Relaxed structures: amorphous SiO2/HfO2 with an oxide layer of 75% Ra and 25% Ce

Each slab has the added oxide between SiO2 below and HfO2 above. Learned potentials melted, quenched and relaxed it. DFT then relaxed only its middle, for up to 12 steps.

A slab (Ce2Hf24O106Ra6Si24), relaxed in r2SCAN:
162
Lattice="10.5 0 0 0 10.5 0 0 0 30" pbc="T T F"
O 5.676 0.878 5.179
O 5.989 3.707 5.311
O 4.788 8.552 5.395
O 7.83 5.786 5.586
O 5.156 6.067 5.941
O -0.001 6.681 6.034
Si 5.198 10.013 5.998
Si 5.959 2.256 6.061
Si 6.423 5.077 6.087
O 2.629 6.923 6.073
Si 4.192 7.309 6.301
Si 8.938 6.659 6.441
O 8.448 8.192 6.434
O 2.158 2.069 6.455
O 1.403 4.589 6.45
O 8.978 0.225 6.669
O 7.445 2.252 6.684
O 3.774 10.405 6.667
Si 1.363 6.176 6.774
O 10.113 2.678 6.977
O 6.44 9.789 7.019
Si 1.163 3.161 7.137
O 4.737 2.256 7.161
Si 8.029 9.513 7.227
Si 3.377 1.341 7.251
Si 8.837 1.728 7.282
O 6.666 4.734 7.681
O 4.245 7.67 7.898
O 8.926 6.031 7.952
O 1.363 6.406 8.401
O 6.693 7.176 8.522
Si 7.486 5.762 8.635
O 2.813 1.052 8.748
O 1.645 3.34 8.693
O 8.263 9.516 8.837
O 8.643 1.626 8.889
Si 5.213 7.354 9.139
Si 8.067 0.378 9.742
Si 2.486 2.413 9.685
O 4.713 5.941 9.771
Si 1.642 6.909 9.907
O 6.444 0.43 10.091
O 3.732 3.385 10.146
O 2.532 8.295 10.075
O 7.495 5.323 10.185
O 5.399 8.404 10.305
O 0.244 7.275 10.634
Si 3.853 4.952 10.725
O 2.34 5.658 10.701
O 1.566 2.077 10.951
Si 5.662 9.818 10.969
O 8.818 10.441 11.119
O 7.728 2.885 11.226
O 4.141 10.269 11.306
Si 2.831 9.234 11.381
Si 8.035 4.397 11.492
O 9.56 5.133 11.536
Si 9.814 6.71 11.82
O 1.615 10.176 11.825
O 8.578 7.814 12.014
O 4.329 4.819 12.236
Si 8.267 9.405 12.222
O 6.622 9.558 12.286
Si 1.609 1.223 12.36
O 3.068 8.199 12.586
Ra 5.534 2.346 12.787
O 7.541 4.751 13.037
O 0.151 1.414 13.064
O 2.764 1.826 13.257
Ra 1.685 4.464 13.307
O 0.041 6.735 13.266
O 8.936 9.857 13.645
O 8.324 1.988 14.047
Si 9.5 0.905 14.079
Si 2.822 8.201 14.195
Ra 5.644 6.376 14.288
O 3.042 6.629 14.557
O 1.354 8.529 14.836
O 3.974 9.086 14.892
Hf 7.877 3.723 15.022
O 6.018 3.884 15.132
Ce 9.876 7.658 15.089
O 10.115 0.626 15.541
O 8.928 5.383 15.674
O 1.283 4.835 15.839
O 6.069 0.938 16.001
Hf 4.955 9.94 16.509
O 8.399 2.692 16.787
Ce 2.393 6.73 16.784
O 5.927 8.156 16.768
O 10.495 7.144 16.873
O 4.215 5.884 17.095
Hf 10.308 4.934 17.244
O 3.275 0.201 17.285
Ra 3.264 3.144 17.323
Hf 10.112 1.265 17.422
Hf 6.841 1.643 17.803
O 0.22 3.068 18.05
O 5.676 3.173 18.188
O 1.605 5.494 18.25
O 5.634 0.056 18.396
O 8.63 0.47 18.417
Hf 5.29 7.191 18.395
O 0.825 10.484 18.377
O 3.365 8.131 18.596
O 9.541 5.22 19.075
Hf 2.775 10.134 19.108
O 6.182 5.633 19.235
O 2.853 1.624 19.67
O 6.123 8.384 19.702
O 10.124 8.291 19.782
O 6.781 1.772 19.958
Hf 6.067 3.791 20.105
Hf 9.805 10.123 20.085
Hf 9.759 3.602 20.191
O 10.386 1.702 20.305
Hf 6.121 10.31 20.373
Ra 1.644 6.79 20.5
Ra 8.053 6.943 20.646
O 4.226 9.943 20.89
O 7.973 4.095 21.014
O 1.25 10.148 20.954
O 1 3.912 21.075
O 4.44 4.048 21.067
O 8.01 9.754 21.055
Hf 1.752 1.78 21.175
O 2.687 0.492 22.698
O 6.187 0.495 22.698
O 9.68 0.497 22.699
O 2.688 5.742 22.697
O 6.186 5.745 22.697
O 9.68 5.746 22.698
O 2.692 3.216 22.889
O 6.192 3.218 22.895
O 9.691 3.22 22.895
O 2.693 8.466 22.89
O 6.193 8.469 22.895
O 9.691 8.47 22.895
Hf 0.942 4.332 23.181
Hf 4.442 4.333 23.181
Hf 7.94 4.336 23.184
Hf 0.942 9.582 23.182
Hf 4.443 9.583 23.183
Hf 7.941 9.586 23.186
Hf 2.692 1.747 24.281
Hf 6.192 1.748 24.284
Hf 9.691 1.75 24.284
Hf 2.692 6.996 24.28
Hf 6.192 6.996 24.283
Hf 9.691 6.999 24.283
O 0.939 5.703 24.649
O 0.939 0.453 24.651
O 4.442 0.453 24.654
O 7.937 0.456 24.659
O 0.944 2.894 24.708
O 4.44 2.895 24.709
O 7.943 2.898 24.71
O 4.441 5.702 24.653
O 7.937 5.706 24.656
O 0.944 8.144 24.707
O 4.441 8.144 24.709
O 7.943 8.147 24.71

A slab (Ce2Hf24O106Ra6Si24), relaxed in r2SCAN:
162
Lattice="10.5 0 0 0 10.5 0 0 0 30" pbc="T T F"
O 1.223 1.496 5.383
O 0.797 4.043 5.375
O 8.543 4.627 5.351
O 10.306 6.548 5.373
O 5.775 4.204 5.612
O 3.434 2.932 5.667
O 0.224 9.252 5.711
Si 10.056 5 5.856
Si 1.808 2.898 5.992
Si 1.114 0.074 6.164
Si 7.151 4.893 6.176
O 6.842 6.506 6.208
O 2.092 7.518 6.204
O 2.669 10.062 6.217
Si 0.482 7.724 6.256
O 4.549 8.046 6.513
Si 4.738 3.371 6.57
Si 3.081 8.616 6.851
Si 5.918 7.465 7.145
O 5.706 2.26 7.34
O 0.391 0.531 7.532
O 10.038 4.964 7.487
O 1.788 3.089 7.629
O 7.397 4.171 7.622
O 6.677 8.809 7.626
O 8.363 1.619 7.717
O 4.088 4.281 7.766
O 0.072 7.45 7.831
Si 7.131 2.637 8.107
Si 9.507 0.617 8.339
O 5.611 6.534 8.437
O 2.691 8.867 8.417
O 8.942 9.605 8.444
Si 2.647 4.184 8.501
O 1.87 5.605 8.491
Si 0.286 5.98 8.512
Si 7.537 9.067 8.972
O 6.932 2.483 9.684
O 7.549 7.62 9.766
O 9.766 0.993 9.927
O 10.021 5.99 9.899
Si 6.268 6.604 9.887
O 3.211 3.925 10.03
Si 2.791 9.271 9.987
O 6.851 10.114 10.064
O 1.386 2.389 10.304
O 1.586 10.301 10.294
O 4.222 9.937 10.381
O 6.518 5.179 10.607
Si 0.685 1.029 10.747
O 5.119 7.261 10.831
O 9.333 3.631 10.959
O 2.516 8.05 11.011
Si 2.145 3.54 11.168
Si 10.092 4.998 11.171
Si 5.617 10.213 11.175
O 1.181 4.787 11.396
Ce 7.936 2.102 11.51
O 5.572 1.135 11.931
Si 5.979 4.813 12.121
O 0.344 1.18 12.341
Si 5.361 7.572 12.401
O 5.965 9.079 12.356
O 4.531 4.202 12.451
O 9.587 5.841 12.451
Si 2.5 8.005 12.633
O 9.929 8.36 12.606
O 2.275 2.881 12.689
O 6.988 3.718 12.768
O 6.224 6.291 12.968
O 8.114 0.736 13.075
O 1.543 6.809 13.117
O 3.97 7.578 13.213
Si 10.434 6.979 13.274
O 2.119 9.393 13.327
Si 0.821 2.376 13.43
Ce 4.668 2.268 13.788
O 10.093 3.296 13.822
Hf 8.944 9.585 13.762
Ra 8.079 5.152 14.705
O 1.404 1.77 14.833
O 10.098 6.764 14.809
O 3.834 0.58 14.888
O 7.804 8.66 14.926
O 10.319 10.101 15.075
Hf 1.914 10.257 15.127
O 6.246 2.268 15.317
O 3.847 3.311 15.697
Ra 9.579 2.074 16.223
O 2.266 8.754 16.422
Ra 5.876 9.683 16.418
O 5.992 5.155 16.538
Ra 3.122 6.074 16.553
Hf 5.734 3.332 16.917
Ra 9.779 8.216 16.911
Hf 2.687 2.383 17.091
O 1.555 0.676 17.182
O 1.302 3.756 17.228
O 7.491 3.069 17.956
O 3.975 0.625 18.127
O 7.313 8.166 18.095
O 4.297 8.136 18.16
O 4.195 3.222 18.272
O 0.69 6.166 18.25
Hf 2.678 9.47 18.336
O 7.693 0.302 18.373
Ra 7.729 5.702 18.839
O 0.698 9.452 18.942
O 9.948 2.457 19.187
Hf 0.811 4.232 19.234
O 2.043 2.49 19.433
Hf 7.875 1.828 19.544
Hf 7.795 9.156 19.654
Hf 0.641 0.849 19.774
Hf 4.024 1.766 19.794
O 9.297 7.863 19.929
O 2.552 8.007 19.945
O 5.959 1.985 20.028
Hf 0.68 7.18 19.969
O 5.635 5.96 20.131
Hf 4.623 7.638 20.107
O 2.575 0.184 20.276
O 9.258 0.19 20.347
O 9.818 5.14 20.284
O 2.108 5.275 20.3
O 5.888 9.242 20.363
O 0.644 1.322 21.919
O 4.15 1.319 21.914
O 7.655 1.319 21.914
O 0.653 6.574 21.928
O 4.16 6.574 21.919
O 7.654 6.572 21.923
O 0.651 4.048 22.117
O 4.154 4.045 22.105
O 7.653 4.044 22.114
O 0.649 9.294 22.12
O 4.15 9.293 22.113
O 7.653 9.291 22.115
Hf 2.404 5.164 22.404
Hf 5.904 5.163 22.402
Hf 9.401 5.164 22.41
Hf 2.4 10.411 22.402
Hf 5.902 10.407 22.397
Hf 9.4 10.411 22.403
Hf 0.65 2.576 23.504
Hf 4.152 2.576 23.496
Hf 7.651 2.571 23.5
Hf 0.651 7.827 23.513
Hf 4.153 7.825 23.506
Hf 7.652 7.824 23.51
O 2.4 1.284 23.87
O 5.903 1.28 23.866
O 9.398 1.281 23.877
O 2.405 3.724 23.926
O 5.899 3.722 23.926
O 9.399 3.723 23.934
O 2.41 6.532 23.878
O 5.903 6.529 23.879
O 9.401 6.531 23.885
O 2.401 8.975 23.934
O 5.901 8.973 23.93
O 9.399 8.975 23.938

A slab (Ce2Hf24O106Ra6Si24), relaxed in r2SCAN:
162
Lattice="10.5 0 0 0 10.5 0 0 0 30" pbc="T T F"
O 4.267 8.167 5.218
O 4.216 2.88 5.347
O 5.078 5.465 5.272
O 3.462 0.288 5.461
O 1.594 2.156 5.741
O 9.48 2.924 5.659
O 6.843 3.628 5.711
Si 5.203 6.975 5.897
O 1.657 8.867 5.857
Si 3.172 1.799 6.018
Si 5.261 3.991 5.972
O 6.788 7.422 6
Si 3.259 9.254 5.969
O 10.28 0.239 6.094
O 8.656 5.58 6.181
O 9.494 8.159 6.23
Si 0.085 1.847 6.29
Si 8.335 3.964 6.285
Si 0.212 9.227 6.581
Si 8.275 7.118 6.662
O 4.516 6.729 7.337
O 3.715 9.208 7.539
O 3.427 1.845 7.629
O 4.916 3.97 7.584
O 0.013 2.103 7.891
O 8.313 3.641 7.866
O 0.502 9.185 8.199
O 8.092 7.309 8.282
Si 3.869 7.798 8.337
Si 4.4 2.756 8.557
Si 9.313 2.744 8.759
O 2.362 7.375 8.765
O 5.733 1.923 8.952
Si 1.062 8.142 9.306
O 8.382 1.627 9.417
O 10.368 7.103 9.603
Si 8.807 7.571 9.725
O 3.558 3.244 9.84
O 9.97 3.802 9.778
O 4.654 7.959 9.76
Si 6.888 1.817 10.131
O 8.732 9.166 10.065
O 1.484 9.085 10.526
Ce 2.541 0.382 10.799
O 6.825 0.348 10.872
O 1.668 4.584 10.971
O 3.984 5.732 10.961
O 8.195 6.785 10.985
O 6.822 3.06 11.072
Si 0.314 3.747 11.118
Si 3.257 4.318 11.052
Si 4.463 7.292 11.288
Si 8.126 10.012 11.322
O 0.722 2.147 11.393
O 3.994 0.451 11.892
O 9.246 0.481 11.997
O 5.901 7.018 11.988
O 3.605 8.182 12.3
O 3.664 3.504 12.387
O 9.983 4.216 12.4
Si 7.456 7.337 12.368
O 7.754 8.942 12.476
Si 0.089 1.136 12.59
O 1.281 0.127 12.816
Ra 6.509 4.271 13.188
O 7.864 6.594 13.695
O 10.172 2.085 13.856
Si 3.112 3.178 13.918
Si 10.494 3.733 13.892
O 1.616 3.81 13.959
Ce 3.559 9.81 14.022
O 3.163 1.655 14.337
O 5.339 9.789 14.512
O 3.976 4.19 14.837
O 9.877 4.627 14.991
Ra 9.736 8.352 15.466
O 6.103 3.054 15.777
O 2.12 9.055 15.924
Si 4.818 3.925 16.266
Ra 6.713 0.548 16.703
Ra 7.951 4.768 16.681
O 5.184 5.452 16.738
Ra 1.355 1.29 16.869
Ra 1.428 5.273 16.919
O 3.83 3.156 17.29
O 9.59 6.707 17.311
Si 3.033 8.79 17.262
O 4.203 9.935 17.25
O 9.498 10.076 17.342
O 3.364 7.223 17.372
O 10.2 3.365 17.587
Hf 4.725 6.263 18.666
O 2.409 9.178 18.762
O 5.826 4.485 18.93
O 5.527 1.331 19.01
O 8.192 1.423 19.108
O 7.972 8.405 19.129
O 0.242 1.249 19.202
O 2.969 1.431 19.21
O 3.261 4.949 19.193
O 5.128 8.298 19.18
O 8.429 4.807 19.253
Hf 9.341 6.728 19.281
Hf 4.352 3.048 19.406
Hf 9.582 2.985 19.401
Hf 9.494 10.076 19.387
Hf 4.295 10.21 19.398
O 0.531 5.646 19.554
O 0.053 8.266 19.642
O 5.745 6.408 20.557
Hf 6.912 1.334 20.7
Hf 1.607 1.409 20.723
O 0.603 3.228 20.729
Hf 6.953 4.742 20.682
Hf 1.902 4.908 20.726
Hf 6.703 8.277 20.664
Hf 1.705 8.594 20.703
O 5.74 3.04 20.95
O 5.741 10.115 20.861
O 0.523 10.204 21.035
O 3.089 3.159 21.128
O 8.244 6.649 21.144
O 2.678 6.779 21.14
O 3.075 10.12 21.12
O 8.263 10.175 21.12
O 8.288 3.067 21.176
O 1.836 1.405 22.816
O 7.086 1.402 22.816
O 1.836 4.903 22.818
O 7.084 4.904 22.818
O 1.836 8.404 22.815
O 7.087 8.4 22.815
O 4.364 1.404 23.017
O 9.616 1.401 23.016
O 4.364 4.907 23.016
O 9.614 4.898 23.017
O 4.365 8.404 23.014
O 9.615 8.401 23.014
Hf 8.503 3.15 23.302
Hf 3.254 3.155 23.3
Hf 3.253 6.656 23.301
Hf 8.504 6.651 23.3
Hf 3.253 10.153 23.301
Hf 8.504 10.152 23.3
Hf 0.592 1.399 24.404
Hf 5.839 1.402 24.403
Hf 0.59 4.898 24.403
Hf 5.839 4.904 24.404
Hf 0.589 8.4 24.402
Hf 5.841 8.402 24.402
O 9.946 3.149 24.828
O 1.887 3.151 24.774
O 4.694 3.156 24.829
O 7.134 3.151 24.773
O 1.888 6.654 24.774
O 4.696 6.656 24.828
O 7.138 6.655 24.775
O 9.947 6.65 24.826
O 1.887 10.152 24.774
O 4.696 10.152 24.828
O 7.136 10.155 24.772
O 9.946 10.15 24.827

A slab (Ce2Hf24O106Ra6Si24), relaxed in r2SCAN:
162
Lattice="10.5 0 0 0 10.5 0 0 0 30" pbc="T T F"
O 6.141 0.869 5.212
O 4.824 8.987 5.333
O 6.362 3.542 5.439
O 5.346 5.989 5.391
O 8.602 1.873 5.499
O 3.577 0.885 5.833
Si 7.016 2.098 5.839
Si 4.957 0.007 5.94
O 0.947 1.643 5.973
O 10.083 3.88 5.962
O 9.335 6.486 6.023
Si 5.143 7.518 6
O 1.465 5.712 6.067
Si 9.977 2.309 6.308
Si 5.979 4.816 6.369
Si 10.425 5.354 6.519
O 6.708 7.78 6.481
O 1.809 9.721 6.625
Si 2.174 0.802 6.653
Si 7.979 6.825 6.899
O 3.753 7.246 6.864
O 7.331 5.355 7.088
Si 2.366 6.455 7.218
O 6.782 2.084 7.452
O 5.356 10.391 7.538
O 5.014 4.557 7.649
O 1.222 7.476 7.763
O 9.706 1.882 7.855
Si 1.21 9.049 7.972
O 10.347 5.186 8.134
O 2.41 1.189 8.249
O 8.545 7.534 8.218
O 10.334 9.829 8.248
Si 6.513 0.741 8.309
O 2.702 5.34 8.345
O 7.905 10.429 8.328
Si 9.359 0.531 8.689
Si 4.13 4.897 8.966
O 2.153 9.421 9.322
O 8.532 3.888 9.386
O 0.807 3.387 9.505
O 3.628 3.317 9.63
Si 10.075 4.445 9.551
O 6.298 8.165 9.649
Si 2.654 0.435 9.652
Si 7.878 7.767 9.66
O 6.347 1.375 9.784
O 4.564 6.108 9.938
O 4.15 0.766 10.073
O 5.873 3.782 10.098
O 9.4 0.715 10.287
O 7.271 6.106 10.259
Si 5.037 2.199 10.368
Si 2.071 2.993 10.371
Si 7.379 4.322 10.424
Si 5.749 6.955 10.628
O 1.855 1.414 10.701
O 8.711 8.638 10.706
O 10.075 5.128 11.012
Si 8.992 10.158 11.469
O 2.309 3.922 11.626
O 7.741 3.957 11.928
O 4.866 2.278 11.99
O 5.717 7.245 12.137
O 7.692 0.095 12.316
O 10.187 9.936 12.519
Hf 9.629 4.611 12.996
Si 2.246 4.236 13.219
Si 4.062 1.936 13.446
O 9.321 2.346 13.378
O 2.492 5.807 13.395
O 2.792 0.974 13.529
Ce 7.342 2.031 13.456
O 10.254 6.373 13.625
O 0.83 3.69 13.728
O 3.549 3.468 13.882
Ce 0.57 0.8 14.168
O 8.02 4.85 14.245
Ra 5.045 5.896 14.162
Ra 8.525 8.211 14.159
O 5.354 1.503 14.316
Hf 1.527 7.112 14.7
O 0.658 8.988 14.992
O 3.336 7.615 15.279
O 8.843 0.182 15.472
O 7.512 2.862 15.704
Si 7.734 4.515 15.83
O 0.942 0.932 16.128
O 1.324 5.88 16.169
O 6.504 5.43 16.327
Ra 3.704 9.952 16.592
O 9.071 4.731 16.698
Hf 10.332 9.615 16.898
Hf 7.864 1.296 16.967
O 9.665 7.726 17.007
O 6.071 0.709 17.243
Hf 10.482 5.779 17.64
Ra 3.623 5.945 17.695
O 9.035 0.108 18.171
O 1.299 9.565 18.196
O 4.864 8.206 18.367
O 4.564 3.219 18.587
O 7.757 2.389 18.675
O 1.138 4.447 18.688
Ra 7.421 7.219 18.716
O 1.215 6.953 18.902
Hf 5.559 1.532 19.097
O 4.034 0.3 19.243
Ra 1.503 1.844 19.177
O 9.387 5.22 19.549
O 6.408 5.022 19.869
O 6.648 10.462 19.995
Hf 1.084 8.726 20.102
Hf 8.012 3.882 20.17
Hf 4.833 9.068 20.169
Hf 8.574 0.588 20.322
Hf 4.535 4.152 20.39
O 3.042 5.476 20.366
Hf 1.044 5.569 20.408
O 10.265 10.217 20.442
O 9.527 2.384 20.664
O 2.958 8.301 20.69
O 6.326 2.591 20.767
O 3.196 2.68 20.823
O 10.292 7.393 20.798
O 6.269 7.868 20.799
O 1.21 3.914 22.375
O 4.703 3.916 22.373
O 8.211 3.913 22.372
O 1.208 9.163 22.37
O 4.703 9.165 22.369
O 8.211 9.164 22.367
O 1.213 1.387 22.564
O 4.711 1.391 22.564
O 8.213 1.389 22.565
O 1.214 6.635 22.565
O 4.711 6.639 22.564
O 8.213 6.637 22.559
Hf 2.961 2.508 22.857
Hf 6.463 2.506 22.856
Hf 9.963 2.505 22.857
Hf 2.961 7.756 22.856
Hf 6.463 7.755 22.851
Hf 9.964 7.754 22.852
Hf 1.213 5.17 23.959
Hf 4.711 5.173 23.956
Hf 8.214 5.171 23.952
Hf 1.212 10.418 23.954
Hf 4.711 10.422 23.954
Hf 8.213 10.418 23.952
O 2.961 3.88 24.329
O 6.461 3.881 24.324
O 9.963 3.878 24.327
O 2.959 9.13 24.325
O 6.462 9.129 24.319
O 9.961 9.127 24.322
O 2.963 1.071 24.383
O 6.462 1.069 24.382
O 9.963 1.068 24.384
O 2.964 6.322 24.386
O 6.465 6.321 24.379
O 9.961 6.321 24.381

A slab (Ce2Hf24O106Ra6Si24), relaxed in r2SCAN:
162
Lattice="10.5 0 0 0 10.5 0 0 0 30" pbc="T T F"
O 1.266 4.502 5.27
O 9.204 5.132 5.447
O 0.423 7.21 5.379
O 2.024 1.841 5.596
O 6.231 4.824 5.635
O 7.524 7.031 5.704
O 1.295 9.807 5.663
Si 0.225 5.643 5.835
O 9.134 9.117 5.818
O 6.347 9.361 5.785
O 3.734 3.728 5.979
Si 7.704 5.474 6.042
Si 2.143 3.384 6.099
Si 0.193 8.676 6.104
O 3.873 10.435 6.187
Si 2.305 0.413 6.329
Si 7.675 8.526 6.265
Si 4.957 4.532 6.664
Si 5.14 9.681 6.86
O 4.251 5.845 7.302
O 0.579 5.734 7.429
O 1.551 3.405 7.641
O 7.866 5.01 7.59
O 4.654 8.32 7.599
O 0.396 8.59 7.695
O 2.048 0.667 7.913
O 5.615 3.677 7.88
O 7.579 8.41 7.891
O 5.914 10.472 8.062
O 7.849 2.363 8.33
Si 7.139 3.821 8.41
Si 4.088 7.032 8.389
Si 1.022 4.642 8.553
O 2.556 7.418 8.74
Si 7.001 9.549 8.885
Si 1.189 8.236 9.043
O 8.263 10.47 9.286
Si 2.247 0.491 9.513
O 10.207 4.678 9.52
Si 7.87 1.488 9.716
O 2.225 4.806 9.68
O 4.952 6.739 9.704
O 1.57 9.557 9.847
O 0.164 7.336 9.937
O 3.826 0.534 9.958
O 7.255 4.167 9.989
O 1.202 1.56 10.152
O 6.057 9.305 10.177
O 6.395 1.39 10.463
Si 10.184 5.929 10.582
Si 5.272 0.196 10.689
O 9.055 2.037 10.658
Si 10.465 1.44 11.226
O 8.69 6.052 11.197
Si 2.263 4.95 11.326
Si 4.908 6.559 11.307
Si 7.491 4.888 11.422
O 6.038 5.515 11.736
O 0.808 5.594 11.727
O 3.462 5.956 11.715
O 2.958 8.801 11.911
O 10.195 10.496 11.861
O 2.62 3.646 12.212
O 5.274 7.766 12.299
O 5.077 10.386 12.267
O 0.355 2.489 12.42
O 2.413 0.937 12.647
O 7.896 4.164 12.771
Si 4.309 9.015 12.777
Si 1.891 2.406 13.005
Ce 1.327 9.556 13.053
Ra 8.727 2.028 14.164
O 10.47 4.461 14.287
Ce 9.083 5.738 14.323
O 3.991 8.858 14.328
O 2.073 2.545 14.633
O 0.451 0.459 14.739
O 1.32 8.211 14.706
Ra 4.821 5.916 14.756
Si 1.578 1.251 15.613
O 7.2 6.019 15.636
O 2.809 0.235 15.915
Hf 2.668 8.718 16.122
O 9.613 6.412 16.187
O 8.304 0.987 16.385
O 8.719 3.735 16.384
Ra 1.188 4.583 16.73
O 4.153 7.6 16.707
Ra 9.452 9.221 16.738
O 1.077 1.913 16.959
O 4.287 4.918 17.061
Hf 8.101 5.368 17.326
Ra 4.584 2.169 17.533
O 1.35 8.063 17.52
Hf 8.481 2.142 17.92
Hf 4.344 6.428 18.336
O 7.18 3.812 18.35
O 6.421 6.184 18.642
O 6.846 1.049 18.662
O 2.74 0.416 18.831
O 9.948 0.572 18.809
O 10.108 3.115 18.752
O 9.771 5.626 18.771
O 2.659 3.235 18.86
O 2.44 5.931 18.926
Hf 1.214 1.8 19.207
Hf 0.695 7.119 19.258
O 9.445 8.319 19.328
O 4.147 8.274 19.476
O 5.248 2.963 20.176
Hf 6.487 4.563 20.195
Ra 6.74 8.317 20.284
Hf 3.079 9.697 20.325
Hf 9.763 4.247 20.426
Hf 2.653 4.474 20.396
O 1.29 8.576 20.436
Hf 10.011 9.882 20.433
Hf 6.509 1.476 20.517
O 7.986 2.989 20.6
O 4.6 5.501 20.616
O 1.064 3.174 20.781
O 4.797 0.288 20.943
O 1.169 0.523 20.92
O 8.12 5.613 20.948
O 0.954 5.689 20.894
O 8.171 0.184 20.989
O 6.413 4.346 22.585
O 9.909 4.349 22.582
O 2.909 4.354 22.582
O 2.904 9.6 22.581
O 6.411 9.597 22.587
O 9.901 9.6 22.585
O 2.91 1.625 22.783
O 6.41 1.621 22.79
O 9.908 1.625 22.785
O 2.908 6.877 22.767
O 6.406 6.871 22.775
O 9.905 6.874 22.771
Hf 1.156 0.51 23.071
Hf 4.657 0.51 23.077
Hf 8.158 0.508 23.078
Hf 1.156 5.76 23.06
Hf 4.655 5.758 23.065
Hf 8.157 5.755 23.065
Hf 2.91 3.096 24.167
Hf 6.411 3.093 24.172
Hf 9.911 3.096 24.169
Hf 2.906 8.341 24.161
Hf 6.408 8.338 24.165
Hf 9.906 8.339 24.164
O 1.159 4.385 24.533
O 4.657 4.384 24.537
O 8.161 4.383 24.54
O 1.152 9.63 24.536
O 4.652 9.629 24.539
O 8.155 9.627 24.545
O 1.161 1.944 24.598
O 4.659 1.944 24.604
O 8.161 1.942 24.606
O 1.157 7.189 24.587
O 4.654 7.189 24.591
O 8.156 7.187 24.592

A slab (Ce2Hf24O106Ra6Si24), relaxed in r2SCAN:
162
Lattice="10.5 0 0 0 10.5 0 0 0 30" pbc="T T F"
O 4.432 2.27 5.239
O 1.666 3.479 5.356
O 6.175 0.134 5.524
O 9.395 3.806 5.583
O 7.003 2.709 5.657
O 8.606 9.774 5.908
Si 5.783 1.675 5.966
Si 3.135 2.977 5.972
O 7.207 5.324 6.199
O 6.801 7.912 6.181
O 0.163 8.031 6.231
Si 0.353 3.848 6.307
Si 7.929 3.869 6.31
Si 7.053 9.508 6.351
O 0.58 0.2 6.465
O 3.737 4.37 6.537
Si 10.016 9.482 6.648
O 2.503 6.864 6.684
O 0.433 5.36 6.924
O 2.725 1.775 6.978
Si 6.63 6.561 7.086
Si 0.928 6.899 7.137
Si 3.577 5.791 7.283
O 5.041 6.431 7.375
Si 1.262 1.297 7.467
O 0.365 2.667 7.454
O 5.627 1.62 7.601
O 8.175 3.65 7.896
O 6.676 9.743 7.924
O 9.646 9.429 8.216
O 7.392 6.573 8.531
Si 6.426 0.661 8.658
O 2.892 5.455 8.714
O 0.65 7.372 8.692
O 1.536 0.612 8.896
O 7.923 1.244 8.921
Si 8.114 2.824 9.267
Si 10.252 8.512 9.397
Si 8.051 6.621 10.04
O 5.679 0.411 10.057
O 6.706 3.255 10.075
Si 3.518 5.197 10.126
O 5.136 5.521 10.174
O 8.991 7.934 10.209
O 9.352 2.919 10.285
Si 1.715 0.011 10.39
O 3.848 3.574 10.421
O 9.018 5.376 10.378
O 3.23 9.94 10.389
O 0.665 9.273 10.461
Si 5.434 3.996 10.717
O 2.63 6.056 11.145
Si 4.68 10.098 11.105
O 7.075 6.739 11.311
O 5.167 8.546 11.266
Si 9.611 4.171 11.362
O 0.729 4.401 11.622
O 1.488 0.876 11.767
Si 6.052 7.597 12.247
O 5.543 3.958 12.344
Si 1.771 5.409 12.366
O 9.518 0.017 12.544
O 4.677 0.382 12.474
Ra 7.455 1.422 12.521
O 8.897 3.88 12.728
O 4.971 6.503 12.914
Si 0.459 0.486 13.081
O 3.05 4.639 13.148
Si 4.676 4.976 13.341
O 1.099 6.383 13.4
O 6.754 8.377 13.411
Ra 9.352 8.077 13.677
Ra 3.343 1.993 13.977
O 1.092 9.718 13.954
O 0.581 1.723 14.112
Ra 3.176 8.309 14.316
O 5.014 4.548 14.823
O 6.944 1.54 15.045
Ra 10.451 3.973 15.269
O 8.072 4.974 15.501
O 3.277 0.119 15.809
O 9.279 9.986 15.846
Ce 6.734 3.563 15.999
Ce 0.844 10.46 16.37
Hf 7.631 0.385 16.6
O 1.692 8.322 16.614
O 5.678 10.104 16.581
O 4.924 2.167 16.743
Si 4.426 0.598 16.822
O 8.592 2.231 16.829
O 1.591 1.88 16.896
Ra 5.188 7.716 17.862
O 7.667 9.267 18.208
O 3.078 6.066 18.337
O 3.917 0.648 18.396
O 6.819 3.729 18.389
Hf 1.59 7.44 18.44
O 10.444 3.65 18.506
O 10.309 6.359 18.459
O 7.273 6.459 18.544
O 10.302 1.068 18.573
O 6.97 1.188 18.555
O 3.372 3.336 18.729
Hf 8.693 2.549 18.848
O 0.084 8.907 18.803
Hf 1.547 2.443 18.86
Hf 5.204 2.485 18.941
Hf 8.796 7.727 19.004
O 2.73 8.789 19.34
O 5.391 9.18 20.05
Hf 3.391 5.051 20.07
Hf 10.432 5.077 20.101
Hf 6.861 5.197 20.068
Hf 7.032 10.268 20.06
Hf 3.696 10.193 20.19
Hf 10.319 10.358 20.15
O 5.206 3.931 20.321
O 8.616 4.002 20.262
O 1.733 0.951 20.395
O 1.605 3.89 20.387
O 8.71 1.223 20.534
O 5.137 6.379 20.504
O 1.604 6.46 20.514
O 8.676 9.133 20.534
O 5.247 1.221 20.57
O 8.755 6.486 20.626
O 3.447 0.044 22.221
O 6.949 0.048 22.221
O 10.455 0.044 22.222
O 3.446 5.294 22.222
O 6.945 5.297 22.22
O 10.455 5.295 22.222
O 3.447 2.572 22.417
O 6.943 2.575 22.414
O 10.444 2.573 22.419
O 3.443 7.822 22.421
O 6.943 7.824 22.417
O 10.441 7.821 22.42
Hf 1.695 1.459 22.705
Hf 5.194 1.461 22.704
Hf 8.693 1.463 22.706
Hf 1.692 6.709 22.707
Hf 5.192 6.712 22.706
Hf 8.691 6.711 22.707
Hf 3.446 4.046 23.806
Hf 6.944 4.047 23.805
Hf 10.447 4.046 23.806
Hf 3.444 9.297 23.807
Hf 6.944 9.297 23.806
Hf 10.444 9.296 23.806
O 1.696 0.089 24.179
O 5.194 0.092 24.177
O 8.696 0.091 24.176
O 1.696 2.9 24.229
O 5.196 2.9 24.231
O 8.692 2.901 24.23
O 1.697 5.34 24.181
O 5.194 5.342 24.179
O 8.695 5.34 24.176
O 1.691 8.149 24.231
O 8.69 8.15 24.234
O 5.195 8.152 24.232
